Relaxed structures from a DFT study of these cases:
- an O vacancy with added 2 H near the interface of amorphous Al2O3 on amorphous InGa3Zn2O8
- an O vacancy near the interface of amorphous Al2O3 on amorphous InGa3Zn2O8

They can include metastable forms and reference structures, such as a clean host or a free molecule. Learned potentials proposed many of the starting structures, and made any amorphous part.

A periodic cell (Al52Ga30H2In10O157Zn20, charge +2), relaxed in r2SCAN:
271
Lattice="11 0 0 0 11 0 0 0 25.3497" pbc="T T T"
Zn 7.062 0.095 0.157
Ga 8.425 3.8 0.19
O 7.957 9.315 0.204
Al 6.892 7.862 0.302
H 4.808 9.204 0.273
O 0.367 9.921 0.261
In 2.623 3.892 0.397
Zn 3.75 0.697 0.543
Ga 5.726 5.397 0.913
Ga 9.678 9.166 0.902
Ga 3.21 7.2 1.027
O 9 5.421 1.073
O 5.904 3.297 1.218
O 3.783 5.447 1.202
In 10.996 6.153 1.21
O 1.449 7.735 1.234
O 3.129 2.264 1.604
O 9.125 2.816 1.609
O 3.43 10.083 1.591
Zn 0.04 2.854 1.674
O 0.518 0.966 1.796
Zn 1.536 9.892 1.874
O 6.223 0.342 1.977
O 9.142 10.531 2.142
O 0.856 4.469 2.295
O 9.831 7.81 2.332
O 7.014 7.989 2.301
Ga 6.08 2.072 2.537
Zn 8.368 6.478 2.579
O 3.94 7.754 2.687
O 5.918 5.572 3.12
Ga 10.375 0.387 3.18
In 7.38 10.033 3.156
Zn 8.71 3.61 3.253
Ga 3.933 9.818 3.343
Ga 2.857 1.959 3.371
Ga 5.613 7.486 3.468
H 6.775 5.302 3.602
O 0.483 9.826 3.595
O 4.677 2.484 3.813
O 7.316 2.36 3.861
Zn 4.577 4.468 3.9
O 0.909 6.696 3.863
Ga 10.735 8.11 3.932
O 2.96 0.279 4.03
Ga 1.262 4.775 4.063
O 8.28 5.25 4.135
O 5.58 9.457 4.113
O 10.011 1.812 4.331
Zn 2.733 7.148 4.265
O 1.839 2.933 4.507
O 3.055 5.264 4.718
O 8.578 10.593 4.852
O 3.074 8.886 4.964
Zn 1.726 10.321 5.13
Ga 8.255 1.429 5.182
O 5.284 7.204 5.269
Ga 5.414 2.368 5.561
O 5.827 4.173 5.627
O 9.964 7.962 5.567
O 0.439 4.635 5.757
Zn 10.593 2.877 5.933
O 6.58 1.051 6.045
Ga 4.632 8.762 6.06
In 7.698 4.941 6.24
Zn 4.73 5.77 6.393
O 8.651 2.822 6.465
In 2.369 3.812 6.533
Zn 10.716 6.309 6.547
In 9.019 9.5 6.633
O 0.6 10.273 6.63
O 3.964 2.371 6.716
O 4.511 10.401 6.942
O 6.998 9.097 7.181
O 0.898 2.442 7.436
O 9.159 5.672 7.415
O 1.296 7.053 7.402
Ga 6.285 10.778 7.412
O 6.243 5.964 7.647
O 3.548 5.061 7.731
Ga 0.817 8.742 7.744
Zn 1.456 0.567 7.765
O 4.154 8.021 7.827
O 8.76 0.21 8.021
Ga 4.392 1.909 8.44
O 10.062 8.852 8.419
In 8.003 2.201 8.478
O 6.083 1.176 8.668
Zn 2.815 6.676 8.681
Ga 3.807 9.78 8.674
In 6.132 7.782 8.801
O 3.115 0.704 8.883
O 1.972 9.509 8.909
Ga 5.435 4.801 8.967
O 7.118 3.988 9.089
Ga 0.344 2.73 9.227
Zn 8.765 5.132 9.228
O 9.62 3.209 9.508
O 5.476 9.722 9.574
O 0.212 0.851 9.658
O 4.471 3.28 9.652
Ga 9.551 10.901 9.718
O 1.604 3.948 9.798
O 7.78 7.265 9.941
Ga 9.494 7.898 9.892
O 4.85 6.271 9.966
O 10.096 6.224 10.282
Zn 1.861 0.04 10.371
O 8.183 0.987 10.52
Zn 6.257 0.249 10.559
O 2.109 6.929 10.6
Ga 3.06 3.346 10.825
O 9.791 9.469 10.944
In 0.75 5.408 11.155
O 2.98 9.82 11.31
O 2.407 1.758 11.514
In 9.107 2.575 11.645
Zn 7.819 6.308 11.733
Ga 4.418 6.362 11.762
Ga 2.182 8.301 11.872
O 5.283 1.049 12.041
O 10.976 3.517 11.972
O 3.503 4.673 12.044
O 8.234 4.471 12.147
O 6.063 6.925 12.386
Zn 3.642 0.185 12.522
O 10.267 1.101 12.826
Ga 1.048 1.583 12.813
Ga 9.844 9.121 12.806
O 8.489 7.86 12.922
O 3.475 7.48 12.955
O 0.62 8.336 12.976
O 0.595 5.645 13.271
Ga 6.152 1.895 13.388
O 1.935 0.088 13.505
Ga 6.734 8.27 13.508
O 8.002 2.122 13.616
O 5.977 3.711 13.639
Al 0.035 4.054 13.69
Zn 4.092 4.149 13.777
Al 7.815 4.105 13.829
O 6.571 10.068 13.753
O 1.269 2.863 14.093
Al 0.698 7.061 14.258
O 9.702 10.047 14.396
Ga 9.428 0.966 14.589
O 9.535 4.015 14.615
O 7.504 5.63 14.781
Al 3.736 7.519 14.782
O 4.212 5.731 15.012
O 5.514 1.397 15.108
O 5.763 7.65 15.059
O 3.335 9.313 15.08
Al 1.974 10.494 15.14
O 2.093 6.81 15.253
O 10.328 7.296 15.31
Al 6.481 10.881 15.287
O 3.307 3.446 15.516
Al 5.886 5.819 15.612
Al 8.768 6.515 15.744
O 8.065 0.384 15.94
O 10.537 1.901 15.927
Al 1.483 2.53 15.865
Al 2.575 5.161 15.896
Al 9.95 9.015 15.874
O 2.315 0.959 16.055
O 8.277 8.253 16.072
O 0.657 9.687 16.072
Al 4.814 2.72 16.183
O 0.893 4.299 16.155
Al 9.851 3.57 16.417
O 5.85 4.155 16.472
O 5.741 9.866 16.494
Al 6.578 8.258 16.693
Al 4.075 9.407 16.695
O 9.023 5.189 16.936
O 8.124 2.873 17.025
O 4.156 7.709 17.039
O 6.728 6.427 17.16
Al 7.354 4.439 17.382
Al 8.041 1.203 17.521
O 2.745 5.358 17.637
O 4.404 1.958 17.686
O 2.962 10.207 17.696
O 1.632 2.542 17.825
Al 1.171 9.638 17.815
Al 2.767 1.035 17.933
O 10.366 3.47 18.232
Al 1.276 4.373 18.214
Al 3.003 7.028 18.181
O 1.518 7.972 18.247
O 10.302 9.138 18.233
O 6.934 8.612 18.406
O 6.615 0.624 18.454
O 0.982 0.233 18.629
O 9.394 0.779 18.587
Al 10.987 1.812 18.576
O 0.22 5.761 18.567
Al 9.571 5.11 18.939
Al 7.362 6.92 18.901
Al 10.867 7.463 18.968
O 7.56 4.911 19.084
O 9.101 6.917 19.053
Al 5.22 1.599 19.261
Al 6.513 10.062 19.375
Al 9.461 10.183 19.453
O 3.568 0.903 19.699
O 3.617 6.873 19.827
O 4.94 9.422 19.895
O 6.068 3.075 19.99
O 1.994 4.274 20.014
O 6.163 6.657 20.213
O 0.535 1.913 20.291
O 7.961 9.864 20.379
Al 0.981 0.155 20.509
Al 6.257 4.871 20.494
O 2.095 9.704 20.573
O 9.884 4.769 20.665
O 0.259 7.509 20.707
Al 3.711 10.407 20.684
Al 3.029 5.52 20.777
Al 4.994 7.883 20.841
O 5.994 0.684 20.884
O 10.439 10.366 20.867
Al 1.409 3.086 21.195
Al 6.863 2.184 21.291
O 4.498 4.67 21.358
Al 0.139 5.85 21.534
Al 1.796 8.131 21.588
O 8.467 2.439 21.941
O 1.899 6.248 21.914
O 7.301 4.902 21.998
O 3.632 8.237 22.01
Al 7.632 9.534 22.127
O 2.789 2.505 22.232
Al 9.037 4.301 22.172
O 6.113 8.649 22.211
O 1.104 0.389 22.287
O 0.528 4.019 22.37
O 3.963 10.988 22.401
Al 4.237 3.456 22.623
O 5.742 2.433 22.71
Al 10.696 10.164 22.654
Al 5.583 0.554 22.847
O 9.864 6.006 22.81
O 9.187 9.003 22.808
O 7.367 0.11 23.011
Al 2.559 0.874 23.02
O 0.907 8.83 23.062
Al 8.655 1.465 23.474
Al 6.689 5.742 23.477
O 5.095 6.336 23.526
Al 9.321 7.436 23.636
Al 4.452 7.941 23.561
O 10.106 0.505 23.912
O 9.436 3.668 23.929
Al 0.185 3.965 24.061
O 7.69 7.02 24.224
O 4.193 3.477 24.379
O 6.817 4.374 24.612
O 2.23 0.569 24.682
O 5.299 0.892 24.677
O 2.979 7.968 24.669
Al 5.888 2.732 24.768
Al 1.16 8.395 24.784
O 7.641 1.957 24.857
O 1.071 5.175 24.982
O 10.395 7.699 25.02
O 5.405 8.735 25.009
O 0.68 2.607 25.086
Al 0.521 0.771 25.213

A periodic cell (Al52Ga30H2In10O157Zn20, charge +2), relaxed in r2SCAN:
271
Lattice="11 0 0 0 11 0 0 0 25.3497" pbc="T T T"
O 7.879 9.302 0.143
Ga 8.374 3.779 0.232
H 4.727 9.177 0.151
Zn 7.116 0.131 0.256
Al 6.797 7.858 0.291
O 0.276 9.887 0.257
In 2.571 3.873 0.415
Zn 3.724 0.678 0.589
Ga 9.575 9.108 0.94
Ga 5.641 5.447 1.044
O 8.831 5.437 1.058
O 5.889 3.324 1.231
Ga 3.015 7.148 1.201
O 3.679 5.432 1.252
In 10.832 6.106 1.266
O 1.275 7.722 1.317
O 3.1 2.251 1.623
O 9.123 2.829 1.637
O 3.372 10.036 1.575
Zn 0.041 2.806 1.732
O 0.449 0.91 1.789
Zn 1.466 9.925 1.88
O 6.191 0.378 2.016
O 9.045 10.521 2.112
O 6.897 8.06 2.244
O 0.782 4.461 2.33
O 9.676 7.739 2.369
Ga 6.083 2.115 2.57
Zn 8.102 6.309 2.694
O 3.832 7.762 2.765
O 5.988 5.655 2.971
Ga 10.29 0.331 3.194
In 7.306 10.025 3.196
Zn 8.76 3.632 3.304
Ga 3.857 9.777 3.346
Ga 2.892 1.985 3.413
Ga 5.555 7.442 3.439
O 0.404 9.784 3.586
O 4.691 2.531 3.841
O 7.331 2.397 3.883
Zn 4.774 4.577 3.939
O 0.918 6.687 3.922
Ga 10.672 8.04 3.915
O 2.898 0.267 3.99
Ga 1.276 4.773 4.078
O 5.508 9.473 4.149
O 10.025 1.8 4.319
O 8.668 5.256 4.254
O 1.816 2.92 4.521
Zn 2.712 7.127 4.477
O 3.103 5.222 4.716
O 8.598 10.605 4.82
O 3.035 8.91 5.033
Zn 1.654 10.322 5.1
Ga 8.283 1.45 5.188
O 5.261 7.209 5.259
Ga 5.469 2.403 5.569
O 5.904 4.205 5.644
O 9.979 7.969 5.593
O 0.499 4.636 5.801
Zn 10.661 2.866 5.909
Ga 4.665 8.812 6.032
O 6.619 1.067 6.053
In 7.8 4.973 6.185
Zn 4.803 5.791 6.434
O 8.711 2.825 6.475
In 2.422 3.835 6.53
Zn 10.742 6.308 6.537
In 9.06 9.527 6.629
O 0.559 10.294 6.626
O 4.016 2.403 6.719
O 4.554 10.436 6.945
O 7.031 9.113 7.155
O 0.953 2.431 7.433
O 1.337 7.073 7.375
Ga 6.331 10.796 7.43
O 9.198 5.696 7.452
O 3.595 5.082 7.744
O 6.313 5.97 7.672
Ga 0.832 8.752 7.722
Zn 1.497 0.555 7.754
O 4.199 8.046 7.821
O 8.763 0.214 8.029
Ga 4.428 1.932 8.442
O 10.093 8.873 8.439
In 8.037 2.228 8.473
O 6.122 1.208 8.671
Zn 2.852 6.7 8.667
Ga 3.846 9.804 8.656
In 6.171 7.806 8.784
O 3.155 0.729 8.892
O 2.001 9.556 8.852
Ga 5.487 4.819 8.991
Ga 0.378 2.729 9.206
O 7.153 3.991 9.172
Zn 8.79 5.13 9.236
O 9.659 3.214 9.508
O 5.517 9.751 9.558
O 0.233 0.857 9.665
O 4.503 3.3 9.659
Ga 9.577 10.902 9.718
O 1.624 3.957 9.796
Ga 9.513 7.913 9.899
O 4.877 6.296 9.972
O 7.788 7.331 9.977
O 10.075 6.234 10.335
Zn 1.883 0.052 10.356
O 8.217 0.993 10.527
Zn 6.297 0.269 10.552
O 2.089 6.953 10.57
Ga 3.084 3.362 10.816
O 9.821 9.479 10.962
In 0.763 5.415 11.144
O 2.993 9.823 11.292
O 2.437 1.774 11.516
In 9.131 2.583 11.637
Zn 7.871 6.316 11.729
Ga 4.469 6.361 11.765
Ga 2.197 8.303 11.854
O 5.317 1.05 12.042
O 0.002 3.521 11.972
O 3.527 4.687 12.042
O 8.263 4.474 12.162
O 6.106 6.901 12.419
Zn 3.664 0.198 12.491
O 10.293 1.112 12.836
Ga 1.072 1.599 12.807
Ga 9.871 9.128 12.817
O 3.5 7.483 12.933
O 8.527 7.854 12.953
O 0.652 8.349 12.988
O 0.619 5.654 13.27
Ga 6.178 1.897 13.391
O 1.968 0.102 13.495
Ga 6.768 8.262 13.52
O 8.027 2.131 13.627
O 5.993 3.71 13.655
Al 0.052 4.064 13.681
Zn 4.106 4.147 13.771
Al 7.836 4.105 13.836
O 6.595 10.057 13.762
O 1.285 2.876 14.097
Al 0.721 7.068 14.26
O 9.725 10.05 14.412
Ga 9.454 0.969 14.588
O 9.562 4.034 14.625
Al 3.755 7.515 14.748
O 7.522 5.624 14.799
O 4.228 5.732 15.012
O 5.535 1.392 15.11
O 5.773 7.647 15.071
O 3.36 9.302 15.08
Al 2.003 10.494 15.121
O 2.119 6.814 15.257
O 10.357 7.3 15.322
Al 6.503 10.876 15.289
O 3.324 3.448 15.518
Al 5.901 5.817 15.614
Al 8.798 6.515 15.738
O 8.086 0.39 15.936
O 10.561 1.911 15.933
Al 1.497 2.53 15.863
Al 2.6 5.163 15.903
Al 9.972 9.015 15.894
O 2.33 0.957 16.053
O 8.293 8.244 16.086
O 0.694 9.683 16.058
Al 4.834 2.72 16.172
O 0.918 4.301 16.176
Al 9.873 3.581 16.419
O 5.862 4.155 16.48
O 5.764 9.862 16.5
Al 6.592 8.248 16.705
Al 4.098 9.397 16.692
O 8.149 2.891 17.017
O 9.046 5.204 16.95
O 4.188 7.714 17.093
O 6.736 6.418 17.173
Al 7.371 4.455 17.376
Al 8.06 1.221 17.503
O 4.415 1.961 17.677
O 2.757 5.359 17.652
O 2.993 10.208 17.695
O 1.649 2.534 17.832
Al 1.206 9.639 17.79
Al 2.792 1.036 17.92
O 10.396 3.482 18.238
Al 1.266 4.377 18.202
Al 3.002 7.029 18.186
O 10.312 9.135 18.183
O 1.529 7.985 18.267
O 6.629 0.632 18.423
O 6.926 8.6 18.426
O 0.996 0.213 18.635
O 9.431 0.808 18.553
Al 0.018 1.82 18.569
O 0.224 5.78 18.555
Al 9.582 5.12 18.941
Al 7.361 6.909 18.911
Al 10.872 7.469 18.976
O 7.574 4.907 19.088
O 9.102 6.928 19.088
Al 5.238 1.599 19.239
Al 6.522 10.076 19.358
Al 9.533 10.223 19.396
O 3.584 0.905 19.692
O 3.57 6.877 19.86
O 6.088 3.049 19.988
O 1.95 4.278 20.029
O 4.976 9.398 19.966
O 6.125 6.619 20.196
O 0.545 1.896 20.294
O 8.024 9.959 20.295
Al 1.021 0.143 20.506
Al 6.255 4.835 20.483
O 2.154 9.698 20.606
O 9.905 4.771 20.667
O 0.281 7.496 20.72
Al 3.761 10.442 20.706
O 5.991 0.644 20.84
Al 3.005 5.491 20.789
Al 4.925 7.811 20.796
O 10.477 10.343 20.852
Al 1.387 3.078 21.213
Al 6.865 2.132 21.29
O 4.473 4.62 21.326
Al 0.143 5.842 21.565
Al 1.803 8.136 21.605
O 8.47 2.456 21.908
O 7.292 4.894 21.981
O 1.917 6.25 21.956
Al 7.818 9.726 22.03
Al 9.021 4.294 22.148
O 3.683 8.23 22.076
O 6.396 8.631 22.072
O 2.77 2.486 22.242
O 1.13 0.373 22.285
O 0.524 4.021 22.4
O 3.991 10.996 22.43
Al 4.223 3.429 22.617
O 5.727 2.413 22.694
Al 10.743 10.181 22.666
O 9.827 5.99 22.82
H 6.582 8.013 22.802
O 9.232 9.033 22.798
Al 5.588 0.577 22.926
O 7.388 0.192 22.957
Al 2.566 0.861 23.052
O 0.911 8.813 23.092
O 5.101 6.329 23.338
Al 8.709 1.595 23.509
Al 6.661 5.658 23.487
Al 9.264 7.44 23.611
Al 4.158 7.708 23.688
O 10.117 0.54 23.891
O 9.409 3.57 23.923
Al 0.152 3.932 24.089
O 7.582 7.067 24.11
O 4.167 3.484 24.376
O 6.826 4.309 24.57
O 2.207 0.531 24.702
O 5.288 0.901 24.718
Al 5.856 2.741 24.812
O 2.787 7.777 24.764
Al 1.024 8.34 24.838
O 7.628 1.936 24.895
O 5.269 8.636 24.895
O 0.969 5.164 25.034
O 10.284 7.664 25.03
O 0.683 2.585 25.107
Al 0.489 0.744 25.229

A periodic cell (Al52Ga30H2In10O157Zn20, charge +4), relaxed in HSE06:
271
Lattice="11 0 0 0 11 0 0 0 25.3497" pbc="T T T"
O 7.802 9.41 0.026
H 4.578 9.546 0.126
O 0.242 9.974 0.194
Ga 8.398 3.815 0.258
In 2.452 3.903 0.352
Zn 7.481 0.325 0.61
Zn 3.655 0.821 0.624
Ga 9.514 9.109 0.822
Ga 5.403 4.84 1.032
O 3.686 5.498 1.031
O 8.956 5.402 1.107
Ga 3.089 7.254 1.138
O 5.754 3.021 1.201
In 10.92 6.195 1.198
O 1.35 7.799 1.284
O 3.312 10.143 1.521
O 9.08 2.779 1.621
O 0.37 0.987 1.721
O 2.993 2.371 1.654
Zn 0.009 2.896 1.684
Zn 1.417 10.068 1.843
O 8.933 10.539 2.041
O 6.248 0.303 2.134
O 9.774 7.803 2.244
O 0.823 4.526 2.279
O 4.14 7.931 2.457
Zn 8.226 6.423 2.57
Ga 6 1.998 2.686
O 5.886 5.494 2.716
O 7.144 7.948 2.887
Ga 10.201 0.398 3.095
Zn 8.764 3.466 3.342
Ga 3.855 9.748 3.256
Ga 2.827 2.003 3.431
Ga 5.554 7.266 3.383
In 7.271 9.938 3.383
O 0.321 9.89 3.538
Ga 10.675 8.133 3.839
O 2.839 0.267 3.901
O 7.254 2.406 3.948
O 4.626 2.546 3.882
O 0.872 6.734 3.915
Zn 4.743 4.62 4.04
Ga 1.293 4.827 4.038
O 8.636 5.187 4.235
O 9.932 1.858 4.253
O 5.398 9.699 4.276
O 1.775 2.967 4.536
H 9.508 5.448 4.555
O 3.047 5.27 4.812
O 2.974 8.863 4.89
O 8.593 10.628 4.879
Zn 1.644 10.328 5.039
Ga 8.227 1.435 5.236
Zn 2.281 7.117 5.234
O 5.204 7.195 5.169
O 9.9 7.979 5.482
Ga 5.402 2.402 5.612
O 5.848 4.212 5.665
O 0.385 4.696 5.705
Zn 10.611 2.907 5.911
Ga 4.632 8.864 5.872
O 6.567 1.088 6.113
O 8.705 2.747 6.524
In 2.372 3.843 6.525
Zn 4.682 5.948 6.48
Zn 10.64 6.38 6.535
In 7.604 4.782 6.606
O 0.634 10.299 6.628
In 9.028 9.48 6.661
O 3.962 2.41 6.758
O 4.476 10.404 6.926
O 1.42 7.131 7.058
O 7.014 9.126 7.175
O 0.895 2.508 7.445
Ga 6.232 10.759 7.419
O 9.191 5.633 7.467
Zn 1.437 0.631 7.733
O 6.193 6.028 7.688
O 4.175 7.995 7.724
Ga 0.871 8.755 7.685
O 3.531 5.083 7.766
O 8.845 0.132 8.108
O 10.127 8.588 8.283
Ga 4.381 1.879 8.465
In 8.022 2.097 8.53
Ga 3.798 9.732 8.601
O 6.07 1.134 8.702
O 7.091 3.959 8.733
O 3.089 0.663 8.834
Zn 2.9 6.713 8.777
In 6.145 7.816 8.803
Ga 5.359 4.802 8.943
O 2.006 9.381 8.925
Ga 0.343 2.733 9.252
Zn 8.851 5.074 9.291
O 9.604 3.183 9.549
O 5.446 9.701 9.538
O 0.242 0.855 9.66
O 4.471 3.264 9.66
Ga 9.509 7.862 9.848
Ga 9.573 10.953 9.834
O 1.586 3.935 9.857
O 7.788 7.259 9.919
O 4.828 6.273 9.98
Zn 1.906 0.004 10.346
O 10.079 6.208 10.366
Zn 6.227 0.218 10.58
O 8.179 1.013 10.555
O 2.045 6.899 10.579
Ga 3.058 3.324 10.849
O 9.817 9.431 10.895
In 0.727 5.371 11.23
O 2.985 9.775 11.312
O 2.417 1.716 11.486
In 9.136 2.587 11.718
Zn 7.839 6.324 11.742
Ga 4.449 6.327 11.796
Ga 2.186 8.259 11.858
O 3.555 4.638 12.046
O 5.296 1.004 12.079
O 10.962 3.529 12.076
O 8.157 4.445 12.119
O 6.074 6.922 12.402
Zn 3.652 0.123 12.535
O 10.274 1.036 12.774
Ga 1.051 1.518 12.777
Ga 9.862 9.079 12.778
O 8.485 7.859 12.919
O 3.461 7.43 12.956
O 0.619 8.29 12.955
O 0.695 5.607 13.314
Ga 6.181 1.839 13.423
O 1.935 0.029 13.488
Ga 6.737 8.252 13.539
O 8.029 2.088 13.617
O 5.996 3.65 13.688
Zn 4.123 4.097 13.778
Al 7.808 4.096 13.828
O 6.567 10.041 13.796
Al 0.136 4.036 13.855
O 1.345 2.754 14.045
Al 0.722 7.043 14.261
O 9.705 10.016 14.358
Ga 9.433 0.931 14.555
O 9.514 4.028 14.604
O 7.493 5.602 14.815
Al 3.735 7.478 14.788
O 4.205 5.692 15.004
O 5.536 1.363 15.142
O 5.769 7.616 15.089
O 3.351 9.278 15.066
Al 1.987 10.451 15.118
O 2.096 6.799 15.291
O 10.329 7.266 15.283
Al 6.493 10.848 15.33
O 3.313 3.401 15.508
Al 5.871 5.797 15.639
Al 8.782 6.479 15.735
Al 1.492 2.474 15.816
Al 2.538 5.094 15.822
Al 9.95 8.985 15.816
O 8.094 0.362 15.925
O 10.535 1.888 15.876
O 0.83 4.264 15.881
O 0.657 9.646 16.037
O 2.315 0.907 16.052
O 8.298 8.215 16.086
Al 4.824 2.698 16.188
Al 9.848 3.554 16.381
O 5.841 4.139 16.509
O 5.75 9.813 16.523
Al 6.616 8.23 16.72
Al 4.082 9.351 16.68
O 8.155 2.888 17.019
O 9.037 5.187 16.971
O 4.103 7.647 17.016
O 6.719 6.404 17.198
Al 7.35 4.436 17.396
Al 8.08 1.21 17.482
O 2.64 5.261 17.567
O 4.398 1.942 17.692
O 2.979 10.16 17.683
O 1.629 2.54 17.76
Al 1.175 9.616 17.763
Al 2.779 0.999 17.902
Al 2.873 6.941 18.034
O 10.433 3.484 18.201
O 1.473 7.956 18.234
O 10.313 9.136 18.232
Al 1.268 4.311 18.307
O 6.65 0.641 18.37
O 9.453 0.81 18.536
Al 0.026 1.798 18.543
O 6.925 8.587 18.452
O 1.02 0.203 18.593
O 0.256 5.746 18.657
Al 9.576 5.102 18.904
Al 7.345 6.888 18.927
O 9.089 6.888 19.05
Al 10.834 7.471 18.97
O 7.516 4.875 19.124
Al 5.238 1.611 19.249
Al 6.525 10.112 19.371
Al 9.564 10.248 19.409
O 3.503 0.917 19.694
O 3.516 6.729 19.677
O 2.029 4.198 20.042
O 4.994 9.33 19.951
O 0.604 1.885 20.244
O 6 3.002 20.193
O 6.134 6.626 20.268
O 8.042 9.969 20.318
Al 1.148 0.14 20.451
Al 4.749 7.696 20.493
Al 6.27 4.789 20.579
O 9.853 4.778 20.638
O 2.276 9.681 20.644
O 5.86 0.534 20.666
O 0.219 7.533 20.716
Al 3.916 10.515 20.717
Al 3.006 5.462 20.787
O 10.56 10.398 20.824
Al 1.452 2.997 21.23
Al 0.16 5.8 21.445
Al 6.74 1.902 21.508
O 4.488 4.796 21.528
Al 1.759 8.14 21.551
O 8.404 2.566 21.864
O 1.884 6.263 21.859
O 3.788 7.991 21.978
Al 8.966 4.313 22.093
O 7.265 4.992 22.12
Al 7.911 9.928 22.062
O 1.221 0.424 22.244
O 2.861 2.486 22.253
O 0.549 3.975 22.341
O 4.05 10.903 22.501
Al 10.82 10.291 22.621
Al 4.265 3.457 22.675
O 7.395 0.499 22.788
O 10.003 5.957 22.806
O 6.452 9.244 22.777
O 9.319 9.171 22.784
O 5.771 2.582 22.851
Al 2.659 0.868 23.041
O 0.939 8.855 23.056
Al 8.709 1.742 23.447
Al 9.533 7.507 23.435
Al 5.593 10.796 23.402
Al 6.792 5.799 23.613
Al 4.158 7.952 23.653
O 10.123 0.674 23.818
O 9.334 3.677 23.907
O 7.905 7.11 23.93
Al 0.092 4.083 23.998
O 5.507 6.926 24.074
Al 6.756 8.397 24.347
O 4.165 3.568 24.45
O 5.045 9.309 24.647
O 2.184 0.669 24.684
Al 5.822 2.571 24.71
O 2.81 7.873 24.71
O 5.272 0.861 24.804
Al 1.062 8.449 24.826
O 7.636 2.043 24.888
O 6.69 4.618 24.951
O 0.976 5.25 24.963
O 10.361 7.727 24.972
O 0.599 2.715 25.065
Al 0.455 0.854 25.16
